Relaxed point defects in ZnGeO3 (Pnma)

Each is one defect in a periodic cell, named by the atoms that it adds and removes. Nearby atoms may have rearranged, and its site needn't be the most stable one. Unless it was free, the lattice is the bulk crystal's, which may come from another functional.

One O vacancy (Ge16O47Zn16, charge +2), loosely relaxed in r2SCAN:
79
Lattice="0 0 9.9839 -10.1456 0 0 -5.0728 -7.3144 4.992" pbc="T T T"
Ge -0.043 -0.017 0.023
O -7.33 -1.841 1.903
O -2.239 -1.813 1.929
Ge -7.609 -3.688 2.521
Zn -10.362 -1.863 2.542
Ge -7.664 -0.051 2.466
Ge -2.567 -0.018 2.498
Zn -5.31 -1.853 2.596
O -9.133 -3.19 3.406
O -4.026 -3.154 3.437
O -9.275 -0.361 3.369
O -4.199 -0.367 3.384
O -11.612 -3.191 4.022
O -6.565 -3.131 4.029
O -6.748 -0.36 4.093
O -1.654 -0.403 4.104
O -10.425 -5.521 4.391
O -5.385 -5.451 4.466
Ge -10.059 -3.699 4.946
Zn -2.727 -1.902 4.941
Zn -12.495 -5.601 4.957
Zn -7.426 -5.613 4.999
Ge -5.03 -3.658 4.983
Zn -7.794 -1.865 4.975
Ge -5.115 -0.004 5
Ge -0.031 -0.015 5.001
O -9.831 -1.823 5.537
O -4.777 -1.811 5.541
O -8.406 -4.067 5.825
O -3.351 -4.05 5.842
O -8.687 -6.852 5.963
O -13.746 -6.815 5.963
O -11.235 -6.813 6.526
O -6.144 -6.8 6.529
O -10.848 -4.097 6.59
O -5.833 -3.963 6.675
O -2.264 -1.877 6.904
O -7.371 -1.811 6.917
Ge -12.429 -3.723 7.333
Zn -9.904 -5.645 7.473
Zn -4.896 -5.562 7.481
Ge -7.557 -3.677 7.456
Zn -10.277 -1.855 7.487
Zn -5.383 -1.827 7.452
Ge -2.585 -0.051 7.497
O -7.88 -5.445 8.058
O -13.047 -5.317 8.058
O -9.27 -0.364 8.379
O -9.029 -3.114 8.492
O -4.12 -0.68 8.455
O -11.682 -3.145 8.968
O -6.369 -3.091 8.958
O -6.751 -0.399 9.1
O -1.645 -0.395 9.1
O -10.449 -5.458 9.405
O -5.395 -5.445 9.445
Zn -7.821 -1.911 9.928
Zn -7.458 -5.608 10.01
Zn -12.495 -5.51 9.978
Ge -10.118 -3.657 9.971
Zn -2.733 -1.856 9.986
Ge -5.129 -0.052 9.991
Ge -5.177 -3.71 10.202
O -4.81 -1.855 10.608
O -9.894 -1.818 10.569
O -3.441 -3.978 10.746
O -13.713 -6.801 10.925
O -8.476 -4.064 10.852
O -8.664 -6.856 10.968
O -6.119 -6.899 11.536
O -11.096 -4.108 11.524
O -11.137 -6.901 11.58
O -5.999 -4.167 11.712
Zn -9.972 -5.503 12.428
Ge -12.725 -7.309 12.465
Zn -4.904 -5.656 12.535
Ge -12.657 -3.652 12.471
O -13 -5.45 13.004
O -7.961 -5.522 13.057

One O vacancy (Ge16O47Zn16, charge +1, atomic moments summing to 0.7 μB), relaxed in r2SCAN:
79
Lattice="0 0 9.9839 -10.1456 0 0 -5.0728 -7.3144 4.992" pbc="T T T"
Ge -0.036 -0.015 0.011
O -7.317 -1.833 1.918
O -2.236 -1.808 1.923
Ge -7.599 -3.681 2.521
Zn -10.353 -1.895 2.535
Ge -7.657 -0.024 2.484
Ge -2.569 -0.01 2.496
Zn -5.3 -1.847 2.561
O -9.119 -3.192 3.445
O -4.037 -3.153 3.417
O -9.275 -0.41 3.38
O -4.19 -0.379 3.387
O -11.62 -3.171 4.015
O -6.575 -3.165 4.047
O -6.727 -0.404 4.099
O -1.663 -0.387 4.111
O -10.434 -5.508 4.405
O -5.388 -5.463 4.443
Zn -2.735 -1.899 4.937
Zn -12.484 -5.584 4.98
Zn -7.426 -5.594 5.005
Ge -10.105 -3.687 4.988
Ge -5.029 -3.668 4.971
Zn -7.81 -1.881 4.968
Ge -5.113 -0.013 5.003
Ge -0.031 -0.022 4.998
O -9.842 -1.823 5.561
O -4.77 -1.815 5.552
O -3.383 -4.066 5.795
O -13.733 -6.829 5.946
O -8.466 -4.087 5.865
O -8.671 -6.855 5.952
O -11.201 -6.849 6.525
O -6.132 -6.799 6.532
O -10.995 -4.071 6.605
O -5.866 -3.991 6.654
O -7.346 -1.822 6.909
O -2.218 -1.795 6.872
Ge -12.628 -3.661 7.428
Zn -9.955 -5.585 7.464
Zn -4.873 -5.555 7.471
Ge -7.565 -3.677 7.464
Zn -10.325 -1.898 7.512
Zn -5.317 -1.909 7.484
Ge -7.647 -0.014 7.473
Ge -2.573 -0.031 7.482
O -13.004 -5.46 8.045
O -7.896 -5.451 8.063
O -4.133 -0.616 8.429
O -9.276 -0.38 8.36
O -9.037 -3.13 8.483
O -11.638 -3.127 9.006
O -6.398 -3.101 8.96
O -6.746 -0.408 9.099
O -1.642 -0.383 9.095
O -10.45 -5.462 9.412
O -5.371 -5.447 9.421
Zn -7.812 -1.909 9.944
Zn -7.439 -5.6 10.013
Zn -12.486 -5.537 9.973
Ge -10.112 -3.658 9.981
Zn -2.72 -1.855 9.97
Ge -5.119 -0.045 9.98
Ge -5.126 -3.709 10.146
O -4.774 -1.859 10.573
O -9.864 -1.809 10.571
O -3.415 -4.019 10.778
O -13.713 -6.818 10.923
O -8.462 -4.05 10.851
O -8.682 -6.821 10.971
O -6.125 -6.822 11.508
O -11.16 -6.873 11.563
O -11.054 -4.081 11.562
O -5.978 -4.123 11.678
Zn -9.969 -5.517 12.44
Zn -4.881 -5.622 12.508
Ge -12.654 -3.657 12.468
O -12.991 -5.457 13.015
O -7.949 -5.506 13.056

One Zn vacancy (Ge16O48Zn15, charge -2), relaxed in r2SCAN:
79
Lattice="0 0 9.9839 -10.1456 0 0 -5.0728 -7.3144 4.992" pbc="T T T"
O -2.262 -1.851 1.902
O -7.327 -1.822 1.932
Ge -7.6 -3.649 2.499
Zn -10.365 -1.807 2.526
Zn -5.294 -1.841 2.516
O -9.196 -3.235 3.392
O -4.108 -3.208 3.434
O -4.097 -0.453 3.4
O -9.144 -0.503 3.456
O -11.694 -3.195 4.034
O -6.645 -3.192 4.07
O -1.583 -0.465 4.066
O -6.625 -0.436 4.055
O -10.461 -5.487 4.409
O -5.355 -5.487 4.414
Zn -7.831 -1.796 4.935
Ge -5.086 -7.292 5.043
Zn -12.496 -5.488 5.018
Ge -10.146 -3.651 4.988
Ge -5.085 -3.681 5.042
Zn -2.74 -1.872 4.982
Ge -5.059 -0.004 4.979
Zn -7.365 -5.49 5.065
O -9.867 -1.824 5.557
O -4.781 -1.811 5.575
O -13.594 -6.925 5.863
O -8.587 -6.865 5.9
O -8.581 -4.105 5.893
O -3.445 -4.044 5.86
O -6.062 -6.908 6.545
O -6.057 -4.062 6.547
O -11.115 -6.872 6.554
O -11.11 -4.101 6.555
O -7.338 -1.807 6.892
O -2.255 -1.837 6.924
Ge -7.584 -7.304 7.468
Ge -12.728 -7.247 7.491
Zn -9.962 -5.488 7.452
Ge -12.726 -3.723 7.49
Ge -7.582 -3.669 7.468
Zn -5.294 -1.854 7.52
Zn -10.368 -1.823 7.51
Ge -7.625 -0.005 7.477
Ge -2.53 -0.009 7.491
O -7.933 -5.485 8.033
O -12.855 -5.484 8.101
O -9.166 -3.203 8.393
O -4.068 -3.152 8.448
O -9.188 -0.445 8.423
O -4.128 -0.419 8.382
O -11.692 -3.217 9.047
O -6.627 -0.461 9.025
O -6.648 -3.188 9.056
O -1.578 -0.461 9.062
O -10.381 -5.487 9.409
O -5.434 -5.487 9.467
Ge -5.082 -7.257 9.939
Ge -5.078 -3.717 9.937
Zn -2.756 -1.863 9.928
Zn -12.442 -5.49 10.03
Zn -7.413 -5.49 9.969
Ge -10.128 -3.655 9.971
Zn -7.811 -1.79 9.975
Ge -5.075 -0.008 9.981
O -4.792 -1.83 10.548
O -9.851 -1.844 10.565
O -13.657 -6.854 10.905
O -8.566 -6.853 10.908
O -8.557 -4.113 10.9
O -3.503 -4.114 10.897
O -11.128 -6.841 11.533
O -11.117 -4.13 11.536
O -6.027 -6.898 11.579
O -6.017 -4.071 11.582
Zn -4.888 -5.489 12.449
Zn -9.923 -5.491 12.453
Ge -2.548 -3.654 12.469
O -12.981 -5.484 13.05
O -7.883 -5.484 13.069

One Ge vacancy (Ge15O48Zn16, charge -4), loosely relaxed in r2SCAN:
79
Lattice="0 0 9.9839 -10.1456 0 0 -5.0728 -7.3144 4.992" pbc="T T T"
O -7.337 -1.822 1.893
O -2.251 -1.861 1.952
Zn -10.325 -1.584 2.336
Zn -5.295 -1.857 2.478
O -9.225 -3.209 3.381
O -4.104 -0.481 3.443
O -4.057 -3.111 3.466
O -9.132 -0.486 3.477
O -6.658 -3.075 4.027
O -11.724 -3.275 4.093
O -1.587 -0.483 4.118
O -6.641 -0.425 4.098
O -10.459 -5.497 4.441
O -5.316 -5.306 4.449
Zn -2.77 -1.898 4.917
Zn -7.882 -1.815 4.945
Zn -6.987 -6.074 4.98
Zn -12.57 -5.464 4.993
Ge -10.124 -3.652 4.999
Ge -5.137 -3.613 4.985
Ge -5.076 -0.003 4.992
Ge -0.003 -0.003 4.991
O -9.874 -1.823 5.627
O -4.82 -1.811 5.591
O -8.557 -6.908 5.9
O -8.573 -4.124 5.914
O -3.544 -4.084 5.956
O -13.552 -6.813 6.06
O -11.155 -4.156 6.526
O -10.987 -6.924 6.646
O -6.011 -4.052 6.623
O -6.105 -6.935 6.684
O -2.294 -1.861 6.847
O -7.292 -1.832 6.872
Zn -4.802 -5.601 7.229
Zn -9.902 -5.412 7.421
Ge -7.596 -0.016 7.435
Ge -2.612 -0.039 7.45
Ge -12.613 -7.281 7.524
Ge -7.629 -7.304 7.54
Ge -7.611 -3.66 7.488
Ge -2.539 -3.661 7.487
Zn -5.322 -1.907 7.555
Zn -10.421 -1.718 7.746
O -12.93 -5.459 8.129
O -7.931 -5.488 8.104
O -9.119 -0.385 8.291
O -4.236 -0.395 8.329
O -9.212 -3.267 8.352
O -4.068 -3.163 8.448
O -1.674 -0.508 8.915
O -11.679 -3.236 9.019
O -6.65 -3.193 9.062
O -6.665 -0.41 9.074
O -5.35 -5.496 9.349
O -10.404 -5.51 9.384
Zn -7.341 -5.505 10.031
Ge -10.085 -3.709 9.991
Ge -5.098 -3.667 9.977
Zn -2.652 -1.858 9.985
Zn -8.233 -1.247 9.994
Ge -5.075 -0.003 9.984
Zn -12.454 -5.423 10.058
O -9.906 -2.016 10.525
O -4.764 -1.821 10.535
O -8.584 -6.893 10.877
O -13.639 -6.835 10.858
O -8.563 -4.242 10.948
O -3.498 -4.044 10.883
O -11.121 -6.837 11.532
O -6.093 -6.833 11.498
O -11.164 -4.207 11.511
O -5.994 -4.11 11.595
Zn -9.927 -5.463 12.497
Ge -7.61 -3.66 12.48
Ge -2.538 -3.661 12.48
Zn -4.896 -5.737 12.639
O -12.971 -5.459 13.025
O -7.885 -5.498 13.081

One Ge vacancy (Ge15O48Zn16, charge -3, atomic moments summing to 0.9 μB), loosely relaxed in r2SCAN:
79
Lattice="0 0 9.9839 -10.1456 0 0 -5.0728 -7.3144 4.992" pbc="T T T"
O -2.24 -1.853 1.95
O -7.36 -1.821 1.867
Zn -10.323 -1.653 2.392
Zn -5.296 -1.858 2.482
O -9.222 -3.202 3.386
O -4.099 -0.492 3.447
O -4.061 -3.13 3.46
O -9.143 -0.469 3.465
O -6.642 -3.06 4.005
O -11.719 -3.267 4.087
O -1.573 -0.481 4.094
O -6.649 -0.422 4.097
O -10.46 -5.5 4.437
O -5.329 -5.311 4.425
Zn -2.768 -1.891 4.915
Zn -6.98 -6.087 4.972
Zn -12.563 -5.452 4.993
Ge -10.125 -3.656 5.006
Ge -5.135 -3.607 4.99
Zn -7.874 -1.82 4.952
Ge -5.075 -0.002 4.992
Ge -0.003 -0.003 4.992
O -9.871 -1.822 5.626
O -4.821 -1.808 5.589
O -8.544 -6.898 5.891
O -8.573 -4.12 5.915
O -3.549 -4.085 5.951
O -13.546 -6.804 6.056
O -11.158 -4.159 6.526
O -10.975 -6.931 6.648
O -6.119 -6.903 6.643
O -6.016 -4.062 6.61
O -2.293 -1.865 6.843
O -7.288 -1.829 6.875
Zn -4.799 -5.597 7.25
Zn -9.906 -5.409 7.426
Ge -7.59 -0.016 7.437
Ge -12.612 -7.271 7.524
Ge -7.634 -7.304 7.538
Ge -7.612 -3.66 7.488
Ge -2.539 -3.66 7.488
Zn -5.317 -1.909 7.549
Ge -2.611 -0.05 7.452
Zn -10.425 -1.724 7.724
O -12.931 -5.455 8.132
O -7.934 -5.491 8.1
O -9.105 -0.417 8.331
O -4.247 -0.388 8.327
O -9.206 -3.258 8.365
O -4.065 -3.16 8.449
O -1.678 -0.516 8.92
O -11.674 -3.235 9.024
O -6.649 -3.199 9.059
O -6.678 -0.421 9.083
O -5.352 -5.497 9.349
O -10.402 -5.511 9.387
Zn -7.349 -5.498 10.023
Ge -10.088 -3.712 9.986
Ge -5.098 -3.663 9.969
Zn -2.661 -1.869 9.983
Zn -8.244 -1.233 10.002
Ge -5.076 -0.002 9.984
Zn -12.456 -5.429 10.06
O -4.763 -1.82 10.539
O -9.895 -2.009 10.551
O -8.574 -6.897 10.879
O -13.652 -6.837 10.882
O -3.504 -4.052 10.888
O -8.579 -4.26 10.971
O -11.124 -6.826 11.529
O -6.081 -6.85 11.51
O -11.161 -4.19 11.516
O -5.999 -4.117 11.59
Zn -9.925 -5.461 12.495
Ge -7.611 -3.66 12.48
Ge -2.538 -3.661 12.48
Zn -4.901 -5.667 12.584
O -12.983 -5.467 13.027
O -7.861 -5.499 13.11

One interstitial O atom (Ge16O49Zn16, charge -2), loosely relaxed in r2SCAN:
81
Lattice="0 0 9.9839 -10.1456 0 0 -5.0728 -7.3144 4.992" pbc="T T T"
O -2.45 -1.788 1.783
O -7.325 -1.801 1.895
Zn -10.156 -1.853 2.508
Ge -2.572 -0.047 2.458
Zn -5.24 -1.955 2.552
O -4.199 -0.43 3.389
O -9.251 -0.339 3.384
O -8.962 -3.134 3.478
O -3.911 -3.169 3.581
O -11.354 -2.892 3.591
O -6.452 -3.142 3.964
O -6.709 -0.473 4.11
O -1.697 -0.333 4.109
O -5.37 -5.502 4.38
O -10.414 -5.447 4.392
Zn -7.86 -1.995 4.924
Zn -2.66 -1.92 4.924
Ge -10.19 -7.282 4.987
Zn -12.637 -5.59 4.977
Zn -7.456 -5.435 5.048
Ge -5.073 -3.703 5.047
Ge -5.111 -0.058 5.026
Ge -10.317 -3.66 5.094
O -12.167 -3.771 5.458
O -4.777 -1.862 5.631
O -9.943 -1.763 5.557
O -8.573 -3.936 5.809
O -13.673 -6.975 5.883
O -8.66 -6.758 5.959
O -3.944 -4.385 6.297
O -11.201 -6.79 6.498
O -6.268 -4.163 6.457
O -6.086 -6.883 6.555
O -7.365 -1.797 6.879
O -2.241 -1.778 6.942
O -10.642 -3.978 7.035
Ge -12.547 -3.75 7.377
Ge -12.688 -7.311 7.501
Zn -9.919 -5.682 7.529
Zn -4.994 -5.502 7.475
Ge -7.674 -3.636 7.467
Zn -10.343 -1.92 7.536
Ge -7.651 -0.009 7.454
Ge -2.548 0 7.493
Zn -5.277 -1.883 7.572
O -12.829 -5.505 8.094
O -7.92 -5.449 8.067
O -9.28 -0.385 8.343
O -4.154 -0.41 8.422
O -3.948 -3.124 8.503
O -8.978 -3.019 8.615
O -6.501 -3.135 8.947
O -6.706 -0.406 9.045
O -11.661 -3.209 9.088
O -1.637 -0.411 9.088
O -10.373 -5.523 9.448
O -5.361 -5.446 9.394
Zn -2.79 -1.881 9.828
Zn -7.787 -1.849 9.945
Ge -5.106 -7.299 9.982
Zn -7.436 -5.58 9.997
Zn -12.435 -5.465 10.034
Ge -10.118 -3.675 9.981
Ge -5.033 -3.632 9.961
Ge -0.049 -0.017 9.975
O -9.925 -1.833 10.586
O -4.87 -1.774 10.572
O -13.703 -6.803 10.91
O -8.501 -4.104 10.894
O -3.502 -4.097 10.931
O -8.662 -6.845 10.975
O -6.12 -6.761 11.498
O -11.108 -4.209 11.468
O -11.155 -6.884 11.554
O -5.95 -4.035 11.576
Zn -9.93 -5.517 12.446
Zn -4.833 -5.506 12.428
Ge -12.612 -3.597 12.428
Ge -7.554 -3.666 12.462
O -12.955 -5.458 13.022
O -7.873 -5.474 13.066

One interstitial O atom (Ge16O49Zn16, charge -1, atomic moments summing to 0.9 μB), loosely relaxed in r2SCAN:
81
Lattice="0 0 9.9839 -10.1456 0 0 -5.0728 -7.3144 4.992" pbc="T T T"
O -2.432 -1.774 1.769
O -7.334 -1.81 1.924
Zn -10.131 -1.827 2.478
Ge -2.564 -0.039 2.458
Zn -5.26 -1.92 2.562
O -9.235 -0.367 3.408
O -4.18 -0.427 3.394
O -3.949 -3.162 3.534
O -8.979 -3.144 3.516
O -11.342 -2.913 3.485
O -6.488 -3.172 4.016
O -6.688 -0.477 4.105
O -1.681 -0.357 4.106
O -10.399 -5.456 4.393
O -5.348 -5.485 4.423
Zn -7.841 -1.958 4.947
Ge -10.191 -7.293 4.998
Zn -12.577 -5.601 4.971
Zn -7.427 -5.457 5.04
Ge -10.228 -3.659 5.038
Ge -5.036 -3.681 5.04
Zn -2.714 -1.823 4.956
Ge -5.102 -0.038 5.009
O -12.111 -3.666 5.092
O -9.936 -1.797 5.557
O -4.758 -1.85 5.619
O -13.686 -6.928 5.925
O -8.56 -4.004 5.877
O -8.66 -6.767 5.957
O -3.736 -4.31 6.239
O -11.208 -6.782 6.511
O -6.132 -4.108 6.536
O -6.072 -6.864 6.564
O -10.87 -4.031 6.901
O -7.351 -1.81 6.902
O -2.263 -1.818 6.959
Ge -12.685 -7.306 7.519
Zn -9.911 -5.624 7.49
Zn -4.897 -5.49 7.456
Ge -7.633 -3.654 7.49
Zn -10.362 -1.916 7.523
Ge -7.653 -0.015 7.469
Ge -2.556 -0.005 7.502
Ge -12.619 -3.715 7.555
Zn -5.29 -1.881 7.556
O -7.909 -5.461 8.063
O -12.892 -5.511 8.164
O -9.275 -0.399 8.363
O -4.158 -0.429 8.426
O -9.054 -3.091 8.534
O -4.013 -3.132 8.519
O -6.557 -3.143 9.003
O -11.666 -3.174 9.101
O -6.722 -0.394 9.07
O -1.636 -0.395 9.095
O -10.373 -5.517 9.413
O -5.376 -5.455 9.395
Zn -2.82 -1.841 9.846
Ge -5.109 -7.305 9.983
Zn -7.433 -5.573 9.997
Ge -10.115 -3.69 9.974
Ge -5.071 -3.648 9.992
Zn -7.804 -1.858 9.965
Ge -0.04 -0.014 9.987
Zn -12.431 -5.507 10.092
O -9.886 -1.835 10.564
O -4.884 -1.782 10.585
O -13.711 -6.84 10.922
O -8.505 -4.093 10.899
O -3.513 -4.098 10.905
O -8.65 -6.851 10.968
O -11.124 -4.228 11.437
O -11.161 -6.885 11.544
O -6.114 -6.803 11.518
O -5.963 -4.061 11.602
Zn -9.949 -5.521 12.443
Ge -2.506 -3.6 12.388
Zn -4.851 -5.529 12.455
Ge -7.556 -3.676 12.486
O -12.97 -5.46 13.009
O -7.886 -5.481 13.066

One interstitial Zn atom (Ge16O48Zn17, charge +2), loosely relaxed in r2SCAN:
81
Lattice="0 0 9.9839 -10.1456 0 0 -5.0728 -7.3144 4.992" pbc="T T T"
Ge -10.153 -0.02 0.014
O -7.333 -1.831 1.928
O -2.229 -1.821 1.95
Zn -10.312 -1.896 2.518
Zn -5.336 -1.937 2.497
Ge -7.64 -0.022 2.492
O -4.26 -0.375 3.335
O -9.27 -0.391 3.382
O -9.053 -3.174 3.48
O -3.997 -3.162 3.469
O -11.515 -3.292 3.994
O -6.532 -3.191 4.016
O -1.645 -0.462 4.102
O -6.778 -0.408 4.12
O -10.409 -5.598 4.353
O -5.346 -5.484 4.427
Zn -3.335 -1.612 4.502
Ge -9.955 -3.948 4.906
Zn -12.487 -5.554 5.041
Zn -7.348 -5.61 5.014
Ge -5.059 -3.714 5.031
Zn -7.757 -1.945 4.993
Zn -11.562 -2.087 5.427
O -4.931 -1.82 5.576
O -9.736 -1.684 5.66
O -8.646 -6.837 5.931
O -8.421 -4.109 5.866
O -3.41 -4.049 5.88
O -13.719 -6.833 5.963
O -11.193 -6.811 6.521
O -6.099 -6.834 6.523
O -10.997 -4.04 6.53
O -5.948 -4.099 6.63
O -7.324 -1.834 6.944
O -2.309 -1.829 7.006
Ge -7.631 -7.301 7.427
Zn -4.861 -5.565 7.467
Zn -9.954 -5.543 7.484
Ge -12.685 -3.702 7.515
Ge -7.545 -3.689 7.521
Zn -5.274 -1.88 7.54
Ge -7.626 -0.013 7.518
Ge -2.58 -0.004 7.508
Zn -10.283 -1.893 7.688
O -12.966 -5.476 8.06
O -7.898 -5.508 8.068
O -4.15 -0.463 8.401
O -9.234 -0.389 8.397
O -9.09 -3.246 8.455
O -4.052 -3.195 8.457
O -11.608 -3.171 9
O -6.586 -3.208 9.072
O -6.708 -0.455 9.101
O -1.611 -0.428 9.093
O -10.476 -5.476 9.417
O -5.363 -5.471 9.409
Ge -10.299 -7.269 10.018
Ge -15.145 -7.218 9.998
Zn -7.419 -5.582 10.018
Zn -12.497 -5.473 10.001
Ge -10.097 -3.681 9.998
Ge -5.041 -3.668 9.993
Zn -7.795 -1.888 9.971
Zn -2.724 -1.903 9.961
Ge -5.099 -0.069 9.988
O -9.826 -1.836 10.555
O -4.778 -1.831 10.575
O -8.671 -6.903 10.905
O -8.511 -4.138 10.91
O -3.406 -4.024 10.864
O -13.691 -6.718 10.994
O -6.143 -6.825 11.503
O -11.18 -6.838 11.578
O -11.025 -4.082 11.579
O -5.926 -4.076 11.61
Zn -9.905 -5.554 12.385
Zn -4.868 -5.569 12.471
Ge -12.633 -3.705 12.462
Ge -7.548 -3.696 12.474
O -12.96 -5.465 13.089
O -7.901 -5.492 13.061

One interstitial Ge atom (Ge17O48Zn16, charge +4), loosely relaxed in r2SCAN:
81
Lattice="0 0 9.9839 -10.1456 0 0 -5.0728 -7.3144 4.992" pbc="T T T"
Ge -10.139 -0.016 0.022
O -7.324 -1.809 1.944
O -2.231 -1.816 1.939
Ge -2.623 -0.016 2.372
Zn -5.329 -1.953 2.506
Zn -10.293 -1.864 2.494
Ge -7.635 -0.011 2.5
O -4.274 -0.368 3.316
O -9.282 -0.384 3.426
O -9.007 -3.118 3.522
O -3.954 -3.122 3.507
O -11.436 -3.285 3.99
O -6.506 -3.188 4.017
O -6.792 -0.389 4.122
O -10.416 -5.655 4.26
O -1.599 -0.681 4.261
O -5.319 -5.484 4.449
Zn -3.357 -1.54 4.553
Ge -9.811 -4.108 4.827
Zn -12.496 -5.571 5.045
Zn -7.277 -5.625 5.015
Ge -5.049 -3.705 5.047
Zn -7.731 -1.944 4.985
Ge -11.486 -2.268 5.452
O -4.958 -1.811 5.578
O -9.848 -1.646 5.759
O -8.638 -6.845 5.869
O -8.373 -4.169 5.877
O -3.361 -4 5.867
O -13.725 -6.83 5.989
O -10.993 -3.9 6.351
O -6.11 -6.885 6.534
O -11.199 -6.718 6.496
O -5.928 -4.11 6.646
O -7.373 -1.854 6.935
O -2.326 -1.829 6.873
Zn -4.91 -5.616 7.493
Zn -9.948 -5.503 7.515
Ge -7.53 -3.704 7.531
Zn -5.314 -1.834 7.526
Ge -7.623 -0.005 7.522
Ge -2.637 -3.726 7.566
Zn -10.255 -1.869 7.815
O -7.866 -5.581 8.074
O -12.995 -5.474 8.072
O -9.156 -3.39 8.386
O -4.092 -0.505 8.392
O -9.197 -0.373 8.427
O -4.111 -3.167 8.451
O -11.626 -3.142 8.931
O -1.569 -0.452 9.038
O -6.647 -3.238 9.107
O -6.68 -0.486 9.076
O -10.518 -5.463 9.43
O -5.392 -5.479 9.42
Zn -2.749 -1.868 9.933
Ge -10.326 -7.253 10.014
Ge -5.014 -7.193 10.046
Zn -12.521 -5.497 10.014
Zn -7.43 -5.533 10.024
Ge -10.111 -3.683 9.998
Ge -5.069 -3.658 9.998
Zn -7.771 -1.863 10.002
Ge -5.095 -0.084 9.97
O -9.804 -1.85 10.516
O -4.796 -1.827 10.578
O -3.414 -4.012 10.831
O -8.68 -6.883 10.886
O -8.54 -4.138 10.944
O -13.694 -6.724 11.016
O -6.153 -6.76 11.525
O -11.182 -6.846 11.585
O -11.038 -4.034 11.593
O -5.914 -4.048 11.627
Zn -9.888 -5.539 12.291
Ge -12.67 -3.69 12.428
Ge -7.647 -7.254 12.49
Zn -4.86 -5.551 12.492
Ge -7.53 -3.684 12.48
O -7.909 -5.462 13.086
O -12.95 -5.439 13.093

One interstitial Ge atom (Ge17O48Zn16, charge +2), loosely relaxed in r2SCAN:
81
Lattice="0 0 9.9839 -10.1456 0 0 -5.0728 -7.3144 4.992" pbc="T T T"
O -7.369 -1.791 1.863
O -2.229 -1.844 1.901
Ge -2.552 -0.014 2.436
Ge -7.657 -3.61 2.476
Zn -10.333 -1.726 2.53
Zn -5.306 -1.724 2.484
Ge -7.559 -0.009 2.459
O -9.26 -3.21 3.339
O -4.116 -3.129 3.376
O -4.047 -0.443 3.405
O -9.112 -0.391 3.464
O -6.541 -0.496 3.989
O -1.5 -0.48 4.009
O -11.772 -3.266 4.062
O -6.761 -3.172 4.069
O -10.441 -5.487 4.361
O -5.401 -5.492 4.573
Ge -5.129 -3.44 4.848
Zn -12.454 -5.48 4.938
Zn -7.524 -5.484 4.904
Ge -10.157 -3.669 4.929
Zn -2.726 -1.805 4.9
Zn -7.829 -1.709 4.954
Ge -0.075 -0.09 5.132
O -9.856 -1.874 5.546
O -4.772 -1.771 5.562
O -13.714 -6.838 5.872
O -8.608 -6.843 5.887
O -8.616 -4.133 5.888
O -3.581 -4.132 5.868
O -6.083 -7.019 6.41
O -6.088 -3.963 6.405
O -11.108 -6.871 6.501
O -11.12 -4.108 6.491
Ge -4.966 -5.487 6.58
O -2.295 -1.868 6.854
O -7.302 -1.818 6.891
Zn -9.928 -5.478 7.381
Ge -7.626 -3.644 7.428
Ge -12.633 -3.643 7.451
Zn -10.379 -1.923 7.476
Zn -5.262 -1.925 7.523
Ge -7.609 -0.012 7.465
Ge -2.582 -0.045 7.469
O -7.773 -5.485 7.961
O -12.587 -5.484 8.14
O -4.182 -0.445 8.332
O -9.128 -3.218 8.391
O -9.18 -0.531 8.373
O -4.043 -3.261 8.454
Zn -4.271 -5.475 8.581
O -11.615 -3.161 8.982
O -6.576 -3.181 9.007
O -6.691 -0.395 9.049
O -1.684 -0.488 9.056
O -10.248 -5.487 9.362
Ge -10.201 -0.214 9.839
Zn -7.537 -5.484 9.905
O -5.554 -5.492 9.893
Zn -2.754 -1.945 9.947
Zn -7.798 -1.846 9.893
Ge -10.102 -7.293 9.951
Ge -10.104 -3.676 9.95
Ge -5.15 -3.564 10.127
Zn -12.288 -5.489 10.196
O -4.782 -1.781 10.538
O -9.843 -1.882 10.552
O -13.637 -6.919 10.875
O -8.519 -6.894 10.866
O -8.522 -4.076 10.863
O -3.492 -4.051 10.867
O -11.141 -6.808 11.476
O -11.144 -4.165 11.474
O -5.988 -7.031 11.733
O -5.991 -3.947 11.73
Zn -9.932 -5.483 12.424
Zn -4.932 -5.485 12.47
Ge -2.539 -3.645 12.455
O -13.071 -5.485 13.004
O -7.913 -5.483 12.982
Ge -10.153 -7.3 14.915
